Relaxed point defects in CoCuPt2 (R-3m)

Each is one defect in a periodic cell, named by the atoms that it adds and removes. Nearby atoms may have rearranged, and its site needn't be the most stable one. Unless it was free, the lattice is the bulk crystal's, which may come from another functional.

One Co vacancy (Co11Cu12Pt24, net moment 26.8 μB), relaxed in r2SCAN:
47
Lattice="8.1234 4.6901 0 0 -9.3801 0 2.7078 -3.1267 -8.5325" pbc="T T T"
Co 5.418 -7.78 -8.53
Co 8.075 -7.767 -8.519
Co 9.457 -5.42 -8.524
Co 9.489 -0.801 -8.52
Pt 2.709 -4.677 -6.47
Pt 4.043 -2.36 -6.49
Pt 2.708 -9.393 -6.413
Pt 5.417 -9.383 -6.441
Pt 4.059 -7.036 -6.399
Pt 6.769 -7.037 -6.393
Pt 9.492 -7.049 -6.449
Pt 5.408 -4.692 -6.416
Pt 8.124 -4.701 -6.395
Pt 6.77 -2.352 -6.417
Pt 9.476 -2.346 -6.403
Pt 8.131 0 -6.413
Cu 1.349 -8.588 -4.253
Cu 4.073 -8.599 -4.269
Cu 8.134 -6.251 -4.254
Cu 2.718 -6.233 -4.277
Cu 1.359 -3.919 -4.28
Cu 4.06 -3.894 -4.286
Cu 2.697 -1.565 -4.279
Cu 5.397 -1.571 -4.299
Cu 8.114 -1.584 -4.256
Cu 6.759 0.782 -4.263
Cu 5.434 -6.246 -4.234
Cu 6.772 -3.922 -4.246
Pt 2.7 -7.817 -2.119
Pt 1.355 -5.471 -2.129
Pt 4.061 -5.465 -2.116
Pt 2.707 -3.116 -2.137
Pt 5.423 -3.125 -2.116
Pt 8.122 -3.14 -2.062
Pt 1.34 -0.767 -2.083
Pt 4.062 -0.78 -2.139
Pt 6.772 -0.781 -2.134
Pt 5.414 1.566 -2.091
Pt 8.123 1.577 -2.12
Pt 6.789 -5.457 -2.043
Co 1.342 -7.016 -0.013
Co 0 -4.69 0
Co 1.374 -2.397 -0.008
Co 4.062 -2.345 0
Co 2.756 -0.05 -0.013
Co 5.414 -0.037 -0.003
Co 4.062 2.345 0
